Relaxed point defects in CuLiP2N4 (C2221)

Each is one defect in a periodic cell, named by the atoms that it adds and removes. Nearby atoms may have rearranged, and its site needn't be the most stable one. Unless it was free, the lattice is the bulk crystal's, which may come from another functional.

Li in place of one P atom (Cu16Li17N64P31, charge -3, atomic moments summing to 0.9 μB), loosely relaxed in r2SCAN:
128
Lattice="6.9865 -6.9604 -6.3573 6.9865 6.9604 -6.3573 6.9865 -6.9604 6.3573" pbc="T T T"
P 13.973 -1.314 -11.126
N 12.708 -0.287 -10.869
N 14.255 -2.226 -9.823
N 10.813 1.281 -9.82
P 11.8 0.002 -9.545
N 10.793 -1.264 -9.283
N 16.112 -3.157 -8.222
N 9.178 -3.128 -8.187
N 12.728 0.256 -8.232
N 9.231 3.764 -8.217
Li 17.324 -4.904 -7.994
Li 10.55 2.166 -7.996
Li 10.41 -4.794 -7.899
P 10.477 -2.134 -7.94
Li 14.008 -1.4 -7.95
N 11.729 -3.197 -7.677
N 13.672 -4.74 -6.633
N 10.236 -1.217 -6.646
Cu 11.955 -6.918 -6.356
Cu 18.953 -6.914 -6.366
P 12.649 -3.483 -6.36
Cu 11.994 -0.004 -6.359
Cu 8.489 3.442 -6.363
P 9.16 -6.959 -6.349
Cu 15.454 -3.481 -6.34
P 9.237 0.091 -6.296
Cu 8.334 -3.211 -6.179
N 10.338 1.362 -6.19
N 10.148 -5.68 -6.074
N 17.147 -5.708 -6.088
N 13.666 -2.228 -6.085
N 6.705 4.734 -6.071
N 15.243 -7.252 -5.025
N 8.252 -7.247 -5.025
N 11.733 -3.766 -5.04
N 8.452 -0.084 -4.999
P 13.973 -8.282 -4.769
Li 6.987 -5.55 -4.768
Li 13.974 -5.59 -4.768
P 17.49 -4.782 -4.787
Li 10.333 -2.039 -4.771
Li 6.985 -1.317 -4.77
P 13.973 -1.328 -4.769
Li 6.983 1.187 -4.769
P 10.524 2.18 -4.804
P 10.456 -4.782 -4.75
N 12.703 -7.253 -4.511
N 9.208 -3.766 -4.454
N 16.213 -3.768 -4.497
N 12.707 -0.316 -4.498
N 5.517 -0.086 -4.539
N 9.237 3.194 -4.499
N 14.282 -2.228 -3.452
N 10.848 1.292 -3.492
N 14.246 -9.172 -3.448
N 10.8 -5.707 -3.448
Cu 5.643 -3.21 -3.361
P 15.273 -10.418 -3.156
P 11.805 -6.976 -3.171
Cu 8.993 -6.916 -3.17
Cu 15.991 -6.92 -3.18
Cu 12.494 -3.481 -3.197
P 15.299 -3.483 -3.177
Cu 8.66 -0.544 -3.157
P 11.763 -0.003 -3.195
P 4.735 0.092 -3.24
Cu 5.485 3.443 -3.174
P 8.275 3.462 -3.206
P 8.319 -3.491 -3.064
N 7.408 -2.224 -3.144
N 10.797 -8.243 -2.907
N 7.359 -4.832 -2.908
N 14.275 -4.739 -2.903
N 10.749 -1.263 -2.888
N 3.736 -1.217 -2.89
N 7.282 2.203 -2.919
N 12.742 -6.687 -1.868
N 12.711 0.242 -1.888
N 5.647 0.356 -1.859
N 9.38 -3.361 -1.812
P 10.448 -9.164 -1.604
Li 14.169 -8.31 -1.628
P 6.998 -5.673 -1.591
P 14.006 -5.65 -1.573
P 10.512 -2.203 -1.577
P 3.496 -2.134 -1.597
Li 13.938 -1.401 -1.588
Li 6.791 -1.349 -1.551
P 6.954 1.31 -1.606
Li 10.623 -4.903 -1.543
N 11.58 -10.322 -1.369
N 4.795 -3.129 -1.35
N 8.249 -6.718 -1.292
N 15.312 -6.606 -1.321
N 11.835 -3.157 -1.315
N 8.218 0.272 -1.312
N 13.6 -11.795 -0.272
N 10.211 -8.223 -0.293
N 13.678 -4.758 -0.26
N 6.675 -4.747 -0.288
N 3.18 -1.265 -0.253
N 10.162 -1.283 -0.273
P 12.641 -10.454 -0.117
N 13.552 -9.189 -0.036
Cu 12.3 -7.511 -0.025
P 9.198 -6.963 0.014
P 5.687 -3.458 -0.024
Cu 8.489 -3.506 -0.013
P 12.686 -3.499 0.026
P 9.155 -0.017 -0.008
N 10.111 -5.668 0.312
N 6.713 -2.212 0.268
N 11.751 -10.726 1.273
N 8.252 -7.275 1.318
N 11.723 -3.765 1.319
N 4.776 -3.702 1.303
Li 10.635 -8.995 1.59
Li 6.986 -5.599 1.589
P 10.435 -4.78 1.624
Li 3.495 -2.109 1.592
Li 10.479 -2.108 1.586
N 9.197 -3.701 1.874
N 10.621 -5.598 3.01
Cu 8.965 -6.964 3.179
Cu 5.485 -3.507 3.189
N 7.298 -4.747 3.466
P 6.975 -5.674 4.767
N 8.233 -6.706 5.052

Cu in place of one N atom (Cu17Li16N63P32, charge +2), loosely relaxed in r2SCAN:
128
Lattice="6.9865 -6.9604 -6.3573 6.9865 6.9604 -6.3573 6.9865 -6.9604 6.3573" pbc="T T T"
P 13.978 -1.357 -11.141
N 12.707 -0.337 -10.861
N 14.257 -2.331 -9.85
N 10.828 1.273 -9.815
Cu 12.399 -3.229 -9.547
P 11.807 -0.014 -9.541
N 10.771 -1.261 -9.253
N 16.206 -3.252 -8.268
N 9.182 -3.16 -8.192
N 12.742 0.249 -8.234
N 9.214 3.731 -8.212
Li 17.54 -4.861 -7.954
Li 14.041 -1.408 -7.979
Li 10.532 2.152 -8.014
Li 10.439 -4.827 -7.927
P 10.442 -2.137 -7.921
N 11.708 -3.166 -7.668
N 13.679 -4.707 -6.753
N 10.151 -1.22 -6.599
P 12.665 -3.471 -6.39
Cu 15.48 -3.526 -6.379
Cu 12.046 -0.001 -6.376
P 9.258 0.148 -6.41
Cu 8.451 3.392 -6.371
P 16.154 -6.979 -6.316
Cu 8.459 -3.414 -6.31
N 10.398 1.33 -6.201
N 10.171 -5.708 -6.078
N 17.165 -5.709 -6.091
N 6.678 -2.211 -6.077
N 13.692 -2.226 -6.106
N 11.777 -3.799 -5.059
N 8.258 -7.289 -5.023
N 15.256 -7.255 -4.995
P 13.976 -8.277 -4.758
Li 6.983 -5.631 -4.788
Li 13.949 -5.568 -4.803
P 10.495 -4.807 -4.771
P 17.472 -4.801 -4.778
Li 10.522 -2.126 -4.786
P 14.006 -1.335 -4.787
P 10.578 2.186 -4.819
P 6.892 -1.366 -4.709
Li 6.067 1.684 -4.699
Cu 8.072 0.521 -4.609
N 9.27 3.163 -4.56
N 12.706 -7.252 -4.512
N 9.237 -3.755 -4.494
N 16.198 -3.791 -4.502
N 5.584 -0.357 -4.512
N 12.746 -0.304 -4.52
N 14.294 -2.218 -3.459
N 10.802 1.223 -3.52
N 14.267 -9.166 -3.435
N 10.79 -5.7 -3.447
N 7.214 -2.29 -3.415
N 3.796 1.292 -3.439
Cu 12.506 -10.421 -3.156
P 15.27 -10.429 -3.161
Cu 8.995 -6.964 -3.185
P 11.794 -6.973 -3.186
Cu 15.996 -6.93 -3.18
Cu 5.532 -3.558 -3.163
P 8.311 -3.516 -3.179
Cu 12.5 -3.488 -3.192
P 15.286 -3.492 -3.183
P 4.718 -0.025 -3.155
P 11.849 -0.021 -3.207
P 8.334 3.396 -3.248
N 7.419 1.987 -3.071
N 10.779 -8.238 -2.922
N 7.302 -4.785 -2.931
N 14.242 -4.734 -2.918
N 3.725 -1.278 -2.892
N 10.831 -1.298 -2.924
Cu 9.312 -0.003 -2.753
N 12.729 -6.698 -1.868
N 9.211 -3.2 -1.865
N 5.699 0.246 -1.885
N 12.715 0.289 -1.87
P 10.469 -9.153 -1.618
Li 14.041 -8.319 -1.568
P 7.003 -5.671 -1.595
P 13.963 -5.634 -1.603
Li 10.477 -4.872 -1.59
P 3.475 -2.185 -1.568
P 10.48 -2.184 -1.588
Li 6.954 -1.408 -1.567
Li 13.991 -1.371 -1.603
P 6.965 1.263 -1.632
N 15.295 -6.591 -1.362
N 11.742 -10.169 -1.327
N 8.274 -6.682 -1.33
N 4.779 -3.174 -1.319
N 11.733 -3.215 -1.334
N 8.182 0.222 -1.24
N 13.671 -11.713 -0.267
N 10.165 -8.255 -0.298
N 13.633 -4.768 -0.261
N 6.702 -4.749 -0.296
N 3.186 -1.284 -0.258
N 10.182 -1.281 -0.269
Cu 11.939 -7.037 -0.051
P 12.658 -10.455 -0.009
P 9.182 -6.975 -0.01
P 5.719 -3.47 -0.009
Cu 8.487 -3.461 0.003
P 12.652 -3.467 -0.03
P 2.184 -0.018 0.013
Cu 4.977 -0.007 -0.006
Cu 11.967 -0.026 -0.012
N 13.668 -2.22 0.236
N 10.18 -5.703 0.278
N 6.728 -2.214 0.271
N 11.743 -10.722 1.312
N 8.276 -7.262 1.31
N 11.747 -3.775 1.32
N 4.837 -3.74 1.337
Li 10.463 -9.074 1.579
Li 7.026 -5.585 1.581
P 10.441 -4.79 1.591
Li 3.524 -2.106 1.581
Li 10.448 -2.098 1.594
N 9.203 -3.753 1.87
Cu 8.946 -6.982 3.191
N 7.302 -4.751 3.456
P 6.997 -5.647 4.774
N 8.252 -6.681 5.054

Cu in place of one N atom (Cu17Li16N63P32, charge -2), loosely relaxed in r2SCAN:
128
Lattice="6.9865 -6.9604 -6.3573 6.9865 6.9604 -6.3573 6.9865 -6.9604 6.3573" pbc="T T T"
P 13.986 -1.332 -11.117
N 12.73 -0.279 -10.844
N 14.266 -2.23 -9.792
P 15.281 -3.491 -9.518
P 11.795 0.043 -9.547
N 10.742 -1.196 -9.293
Li 10.553 -4.585 -8.413
N 9.252 3.667 -8.26
N 16.207 -3.223 -8.208
N 9.189 -3.117 -8.203
N 12.688 0.334 -8.216
Li 17.487 -4.857 -7.951
P 10.495 -2.092 -7.964
Li 10.507 2.058 -7.955
Li 13.731 -1.529 -7.912
N 11.842 -2.977 -7.746
N 13.619 -4.789 -6.68
N 10.199 -1.225 -6.625
P 12.094 -4.121 -6.519
Cu 10.488 -5.548 -6.441
Cu 15.168 -3.39 -6.358
P 9.194 0.032 -6.351
Cu 8.479 3.522 -6.382
P 16.143 -6.934 -6.343
Cu 18.931 -6.933 -6.293
Cu 8.653 -3.687 -6.314
Cu 12.103 -0.275 -6.349
N 17.149 -5.675 -6.094
N 6.751 -2.255 -6.087
N 13.792 -1.988 -6.103
N 10.152 1.312 -6.092
N 6.678 4.725 -6.069
N 8.273 -7.319 -5.073
N 8.254 -0.282 -5.052
N 15.198 -7.207 -5.038
N 11.851 -3.681 -4.905
Li 7.095 -5.622 -4.757
Li 13.882 -5.502 -4.783
P 17.448 -4.763 -4.791
Li 10.608 -2.092 -4.771
P 7.008 -1.331 -4.785
P 14.057 -1.25 -4.794
Li 6.974 1.35 -4.785
P 10.454 2.191 -4.781
P 13.942 -8.237 -4.746
P 10.591 -4.759 -4.526
N 16.174 -3.771 -4.535
N 5.723 -0.331 -4.537
N 9.199 3.221 -4.497
N 12.674 -7.224 -4.446
N 9.283 -3.691 -4.377
N 12.759 -0.21 -4.41
N 14.267 -9.187 -3.475
N 17.778 -5.66 -3.48
N 10.722 1.285 -3.474
N 7.278 -2.202 -3.445
N 14.362 -2.152 -3.424
Cu 12.461 -10.414 -3.18
P 15.268 -10.445 -3.156
Cu 8.99 -6.973 -3.212
Cu 15.969 -6.914 -3.203
Cu 5.518 -3.513 -3.214
P 15.278 -3.474 -3.206
P 4.819 -0.063 -3.206
Cu 8.983 0.018 -3.198
P 11.755 0.045 -3.18
Cu 5.512 3.519 -3.215
P 11.798 -6.95 -3.079
N 10.884 -5.605 -3.149
P 8.296 -3.442 -3.133
Cu 12.582 -3.312 -3.129
N 10.774 -8.221 -2.872
N 7.301 -4.725 -2.882
N 14.267 -4.747 -2.91
N 3.801 -1.318 -2.931
N 10.747 -1.227 -2.886
N 7.292 2.181 -2.929
N 5.778 0.175 -1.916
N 12.807 -6.778 -1.82
N 9.17 -3.124 -1.785
N 12.535 0.406 -1.809
P 10.458 -9.135 -1.561
Li 14.08 -8.355 -1.577
P 13.994 -5.654 -1.593
P 6.997 -5.645 -1.57
P 3.502 -2.254 -1.633
P 10.463 -2.114 -1.562
Li 7.078 -1.394 -1.61
Li 13.739 -1.424 -1.607
P 6.983 1.266 -1.613
Li 10.445 -4.748 -1.487
N 11.755 -10.15 -1.306
N 8.272 -6.635 -1.315
N 15.283 -6.647 -1.321
N 4.78 -3.259 -1.346
N 11.744 -3.13 -1.306
N 8.269 0.275 -1.322
N 13.71 -11.719 -0.251
N 10.159 -8.222 -0.252
N 13.642 -4.756 -0.284
N 3.147 -1.417 -0.297
N 6.71 -4.719 -0.247
N 10.167 -1.244 -0.225
P 2.109 -0.071 -0.161
Cu 5.009 -0.424 -0.072
P 12.696 -10.445 0.001
Cu 11.96 -7.004 -0.013
P 9.16 -6.935 0.023
P 5.665 -3.483 0
P 12.661 -3.48 -0.001
Cu 8.469 -3.523 0.051
N 10.215 -5.673 0.229
N 6.594 -2.139 0.262
N 11.737 -10.704 1.297
N 4.746 -3.752 1.319
N 11.738 -3.758 1.315
N 8.33 -7.085 1.409
Li 10.412 -9.074 1.566
Li 6.992 -5.566 1.624
P 10.499 -4.821 1.564
Li 3.429 -2.07 1.61
Li 10.471 -2.116 1.605
N 9.228 -3.795 1.897
N 10.836 -5.747 2.839
Cu 9.026 -6.96 3.284
N 7.285 -4.742 3.498
P 6.923 -5.689 4.779
N 7.986 -6.912 4.986

Cu in place of one N atom (Cu17Li16N63P32, charge -4), loosely relaxed in r2SCAN:
128
Lattice="6.9865 -6.9604 -6.3573 6.9865 6.9604 -6.3573 6.9865 -6.9604 6.3573" pbc="T T T"
P 13.971 -1.362 -11.125
N 12.729 -0.3 -10.853
N 14.27 -2.25 -9.793
N 10.795 1.261 -9.812
Cu 12.487 -3.424 -9.541
P 11.816 0.014 -9.542
N 10.788 -1.227 -9.267
Li 10.617 -4.615 -8.251
N 9.215 3.649 -8.274
N 16.219 -3.263 -8.223
N 9.232 -3.098 -8.245
N 12.737 0.311 -8.229
Li 14.036 -1.296 -8.01
Li 17.503 -4.91 -7.936
P 10.513 -2.114 -7.928
Li 10.428 2.032 -7.938
N 11.832 -3.054 -7.69
N 13.709 -4.677 -6.676
N 10.204 -1.237 -6.608
Cu 8.717 -4.031 -6.36
Cu 15.473 -3.515 -6.359
Cu 12.002 -0.011 -6.358
Cu 8.455 3.503 -6.367
Cu 12.005 -6.985 -6.303
P 16.148 -6.96 -6.335
Cu 18.963 -6.956 -6.334
P 10.352 -5.537 -6.276
P 12.737 -3.345 -6.299
P 9.19 -0.003 -6.315
N 13.87 -2.091 -6.224
N 17.169 -5.71 -6.073
N 10.202 1.26 -6.049
N 8.264 -7.376 -5.053
N 15.237 -7.277 -5.027
N 12.024 -3.458 -4.958
N 8.204 -0.268 -5.036
Li 13.503 -5.424 -4.786
P 17.467 -4.806 -4.767
Li 10.556 -2.213 -4.759
P 14.03 -1.306 -4.813
Li 6.943 1.364 -4.783
P 10.485 2.169 -4.753
P 13.958 -8.281 -4.744
Li 7.255 -5.56 -4.749
P 6.92 -1.295 -4.722
N 16.197 -3.806 -4.514
N 8.943 -3.239 -4.538
N 12.748 -0.281 -4.485
N 5.672 -0.226 -4.505
N 9.216 3.187 -4.498
N 12.704 -7.309 -4.425
Cu 10.158 -4.719 -4.259
N 14.277 -9.232 -3.465
N 14.373 -2.19 -3.501
N 10.769 1.259 -3.454
Cu 9.117 -6.797 -3.322
N 7.03 -2.073 -3.3
Cu 12.503 -10.419 -3.154
Cu 15.983 -6.942 -3.202
Cu 5.46 -3.508 -3.178
P 15.244 -3.516 -3.217
P 8.192 -3.28 -3.201
P 4.793 -0.012 -3.152
Cu 8.987 -0.022 -3.183
P 11.784 -0.007 -3.189
P 8.301 3.449 -3.177
Cu 12.21 -4.019 -3.105
P 11.842 -7.053 -3.021
N 10.875 -8.392 -2.901
N 10.96 -5.789 -2.95
N 14.222 -4.771 -2.908
N 7.251 -4.651 -2.889
N 3.804 -1.302 -2.877
N 10.786 -1.25 -2.889
N 7.304 2.179 -2.939
N 5.755 0.28 -1.873
N 12.626 0.347 -1.85
N 12.942 -6.947 -1.805
N 9.087 -3.028 -1.81
P 10.491 -9.2 -1.578
P 13.998 -5.715 -1.593
P 7.01 -5.596 -1.607
P 3.478 -2.274 -1.603
P 10.446 -2.138 -1.581
Li 13.781 -1.469 -1.643
P 6.987 1.333 -1.584
Li 14.213 -8.437 -1.532
Li 10.268 -4.786 -1.53
Li 6.987 -1.311 -1.52
N 8.291 -6.613 -1.361
N 11.74 -10.245 -1.27
N 15.359 -6.61 -1.313
N 4.736 -3.295 -1.305
N 11.681 -3.194 -1.287
N 8.258 0.293 -1.301
N 13.73 -11.712 -0.259
N 10.163 -8.248 -0.292
N 13.62 -4.796 -0.294
N 3.082 -1.506 -0.265
N 6.696 -4.756 -0.244
N 10.205 -1.239 -0.243
P 2.141 -0.147 -0.101
P 12.696 -10.455 0.036
P 9.182 -6.951 -0.034
Cu 11.983 -7.037 -0.041
P 5.671 -3.502 0.01
P 12.627 -3.528 -0.011
Cu 8.465 -3.439 0.032
N 13.583 -9.147 0.323
N 10.202 -5.703 0.255
N 13.637 -2.274 0.282
N 6.648 -2.212 0.276
N 11.741 -10.754 1.328
N 8.281 -7.182 1.303
N 4.772 -3.782 1.34
N 11.751 -3.81 1.344
Li 10.466 -9.087 1.59
Li 7.02 -5.593 1.612
P 10.48 -4.836 1.584
Li 3.485 -2.09 1.604
Li 10.481 -2.122 1.601
N 9.221 -3.797 1.855
N 10.745 -5.735 2.898
Cu 8.974 -7.023 3.221
P 8.323 -3.495 3.193
N 7.359 -4.788 3.488
P 6.994 -5.705 4.79
N 8.052 -6.935 5.011

Cu in place of one N atom (Cu17Li16N63P32, charge +1, atomic moments summing to 0.8 μB), relaxed in r2SCAN:
128
Lattice="6.9865 -6.9604 -6.3573 6.9865 6.9604 -6.3573 6.9865 -6.9604 6.3573" pbc="T T T"
P 13.975 -1.359 -11.143
N 12.707 -0.338 -10.866
N 14.256 -2.336 -9.854
N 10.824 1.261 -9.821
Cu 12.397 -3.232 -9.546
P 11.809 -0.019 -9.543
N 10.786 -1.274 -9.261
N 16.205 -3.253 -8.272
N 9.183 -3.149 -8.187
N 12.749 0.241 -8.241
N 9.212 3.728 -8.209
Li 17.538 -4.866 -7.963
Li 14.04 -1.412 -7.977
Li 10.554 2.167 -8.039
Li 10.434 -4.818 -7.923
P 10.444 -2.12 -7.913
N 11.706 -3.165 -7.664
N 13.674 -4.712 -6.756
N 10.162 -1.196 -6.602
P 12.662 -3.473 -6.389
Cu 15.48 -3.526 -6.383
Cu 12.05 -0.011 -6.374
P 9.28 0.2 -6.388
Cu 8.451 3.381 -6.372
P 16.15 -6.981 -6.319
Cu 8.457 -3.399 -6.307
N 10.45 1.378 -6.248
N 10.167 -5.709 -6.075
N 17.16 -5.711 -6.094
N 6.666 -2.221 -6.067
N 13.697 -2.237 -6.099
N 11.771 -3.798 -5.059
N 8.254 -7.291 -5.02
N 15.258 -7.255 -4.995
P 13.98 -8.276 -4.757
Li 6.983 -5.631 -4.782
Li 13.955 -5.568 -4.799
P 10.487 -4.804 -4.767
P 17.468 -4.807 -4.777
Li 10.501 -2.117 -4.794
P 14.007 -1.338 -4.785
P 10.594 2.194 -4.843
P 6.904 -1.342 -4.702
Li 6.073 1.654 -4.709
Cu 8.09 0.522 -4.605
N 9.285 3.173 -4.563
N 12.707 -7.252 -4.514
N 9.23 -3.756 -4.491
N 16.194 -3.796 -4.5
N 5.535 -0.383 -4.513
N 12.752 -0.306 -4.519
N 14.299 -2.215 -3.456
N 10.808 1.225 -3.54
N 14.268 -9.165 -3.434
N 10.792 -5.702 -3.446
N 7.205 -2.295 -3.403
N 3.782 1.295 -3.43
P 8.339 3.392 -3.257
P 15.273 -10.424 -3.156
Cu 9.001 -6.975 -3.184
P 11.799 -6.973 -3.183
Cu 15.996 -6.932 -3.179
Cu 5.507 -3.543 -3.167
P 8.291 -3.509 -3.178
Cu 12.489 -3.496 -3.193
P 15.284 -3.493 -3.18
P 4.703 -0.03 -3.162
P 11.846 -0.018 -3.215
Cu 12.508 -10.418 -3.149
N 7.425 1.984 -3.076
N 10.788 -8.239 -2.917
N 7.308 -4.797 -2.931
N 14.235 -4.727 -2.916
N 3.699 -1.272 -2.875
N 10.832 -1.298 -2.925
Cu 9.31 -0.023 -2.75
N 12.74 -6.702 -1.871
N 9.211 -3.205 -1.868
N 5.691 0.247 -1.891
N 12.711 0.293 -1.875
P 10.471 -9.159 -1.616
P 7.003 -5.674 -1.601
P 13.978 -5.638 -1.603
Li 10.471 -4.873 -1.59
P 3.468 -2.183 -1.56
P 10.476 -2.188 -1.592
Li 6.943 -1.41 -1.576
Li 13.985 -1.37 -1.603
P 6.961 1.26 -1.64
Li 14.066 -8.314 -1.548
N 15.309 -6.579 -1.36
N 11.737 -10.179 -1.324
N 8.273 -6.689 -1.327
N 4.783 -3.157 -1.316
N 11.729 -3.216 -1.331
N 8.177 0.22 -1.241
N 13.663 -11.72 -0.263
N 10.16 -8.262 -0.296
N 13.631 -4.768 -0.266
N 6.704 -4.746 -0.3
N 10.178 -1.283 -0.27
N 3.181 -1.285 -0.248
Cu 11.95 -7.052 -0.064
P 12.656 -10.455 -0.002
P 9.182 -6.979 -0.009
P 5.725 -3.463 -0.011
Cu 8.492 -3.467 0.002
P 12.651 -3.473 -0.031
P 2.18 -0.018 0.017
Cu 4.975 -0.003 -0.008
Cu 11.967 -0.023 -0.015
N 13.662 -2.221 0.234
N 10.175 -5.705 0.281
N 6.736 -2.208 0.269
N 11.735 -10.732 1.314
N 8.275 -7.263 1.309
N 11.749 -3.785 1.321
N 4.851 -3.721 1.341
Li 10.48 -9.072 1.588
Li 7.025 -5.584 1.58
P 10.439 -4.793 1.595
Li 3.532 -2.103 1.588
Li 10.45 -2.101 1.592
N 9.204 -3.749 1.874
Cu 8.938 -6.984 3.194
N 7.309 -4.749 3.463
P 6.994 -5.647 4.778
N 8.244 -6.685 5.061

Cu in place of one N atom (Cu17Li16N63P32, charge -1, atomic moments summing to 0.7 μB), loosely relaxed in r2SCAN:
128
Lattice="6.9865 -6.9604 -6.3573 6.9865 6.9604 -6.3573 6.9865 -6.9604 6.3573" pbc="T T T"
P 13.966 -1.34 -11.108
N 12.716 -0.285 -10.843
N 14.262 -2.235 -9.789
P 15.283 -3.493 -9.515
P 11.784 0.041 -9.545
N 10.731 -1.199 -9.295
Li 10.606 -4.531 -8.439
N 16.206 -3.217 -8.204
N 9.196 -3.134 -8.207
N 12.681 0.328 -8.216
N 9.244 3.681 -8.247
P 10.485 -2.086 -7.966
Li 17.475 -4.853 -7.945
Li 13.794 -1.501 -7.903
Li 10.5 2.059 -7.949
N 11.83 -2.985 -7.758
N 13.64 -4.784 -6.665
N 10.19 -1.226 -6.628
Cu 10.546 -5.54 -6.462
P 12.157 -4.053 -6.499
Cu 12.104 -0.302 -6.361
P 9.181 0.032 -6.351
Cu 8.479 3.498 -6.374
P 16.149 -6.941 -6.345
Cu 18.937 -6.941 -6.307
Cu 8.631 -3.674 -6.337
Cu 15.208 -3.372 -6.349
N 17.151 -5.679 -6.092
N 6.742 -2.247 -6.087
N 13.739 -2.049 -6.087
N 10.139 1.309 -6.087
N 6.673 4.731 -6.072
N 8.258 -7.316 -5.047
N 15.205 -7.216 -5.039
N 8.255 -0.288 -5.042
N 11.843 -3.659 -4.887
P 13.95 -8.245 -4.751
Li 7.047 -5.621 -4.751
Li 13.929 -5.523 -4.778
P 17.447 -4.766 -4.789
Li 10.579 -2.046 -4.766
P 7.002 -1.328 -4.783
P 14.037 -1.273 -4.792
Li 6.98 1.355 -4.781
P 10.459 2.179 -4.773
N 12.679 -7.223 -4.465
P 10.571 -4.686 -4.546
N 16.177 -3.765 -4.529
N 5.719 -0.325 -4.534
N 9.204 3.215 -4.489
N 9.257 -3.686 -4.399
N 12.752 -0.224 -4.419
N 14.265 -9.185 -3.471
N 17.771 -5.66 -3.475
N 10.739 1.28 -3.46
N 7.268 -2.206 -3.444
N 14.352 -2.154 -3.413
N 10.804 -5.654 -3.261
Cu 12.464 -10.428 -3.178
P 15.267 -10.445 -3.163
Cu 8.979 -6.978 -3.192
Cu 15.959 -6.917 -3.194
Cu 5.505 -3.517 -3.208
P 15.28 -3.472 -3.2
P 4.816 -0.059 -3.207
Cu 8.991 0.019 -3.194
P 11.771 0.036 -3.172
Cu 5.523 3.534 -3.228
P 11.788 -6.959 -3.115
P 8.278 -3.446 -3.128
Cu 12.58 -3.3 -3.121
N 10.778 -8.228 -2.883
N 7.299 -4.735 -2.885
N 14.268 -4.743 -2.912
N 3.802 -1.314 -2.921
N 10.758 -1.233 -2.879
N 7.291 2.185 -2.921
N 5.764 0.197 -1.908
N 12.76 -6.726 -1.837
N 9.175 -3.137 -1.798
N 12.591 0.37 -1.81
P 10.464 -9.136 -1.565
Li 14.033 -8.342 -1.579
P 6.987 -5.652 -1.569
P 13.985 -5.644 -1.596
P 3.501 -2.251 -1.627
P 10.465 -2.125 -1.561
Li 7.075 -1.392 -1.611
Li 13.82 -1.395 -1.597
P 6.99 1.272 -1.607
Li 10.443 -4.787 -1.522
N 11.756 -10.152 -1.309
N 8.255 -6.658 -1.311
N 15.256 -6.657 -1.317
N 4.775 -3.258 -1.341
N 11.734 -3.157 -1.306
N 8.267 0.273 -1.321
N 10.165 -8.222 -0.258
N 13.653 -4.749 -0.28
N 3.162 -1.401 -0.282
N 13.715 -11.711 -0.249
N 6.709 -4.724 -0.249
N 10.169 -1.252 -0.228
Cu 5.034 -0.423 -0.092
P 2.122 -0.087 -0.08
P 12.691 -10.441 0.003
Cu 11.956 -6.99 -0.014
P 9.156 -6.947 0.022
P 5.664 -3.491 0.001
Cu 8.467 -3.526 0.041
P 12.659 -3.481 -0.001
N 10.198 -5.677 0.229
N 6.592 -2.143 0.259
N 11.738 -10.708 1.3
N 4.749 -3.763 1.32
N 11.738 -3.764 1.316
N 8.316 -7.124 1.397
Li 10.422 -9.072 1.569
Li 6.987 -5.58 1.618
P 10.492 -4.819 1.56
Li 3.455 -2.107 1.62
Li 10.472 -2.114 1.601
N 9.224 -3.791 1.89
N 10.821 -5.746 2.844
Cu 9.03 -6.939 3.267
N 7.287 -4.744 3.491
P 6.945 -5.674 4.784
N 8.08 -6.84 5.009
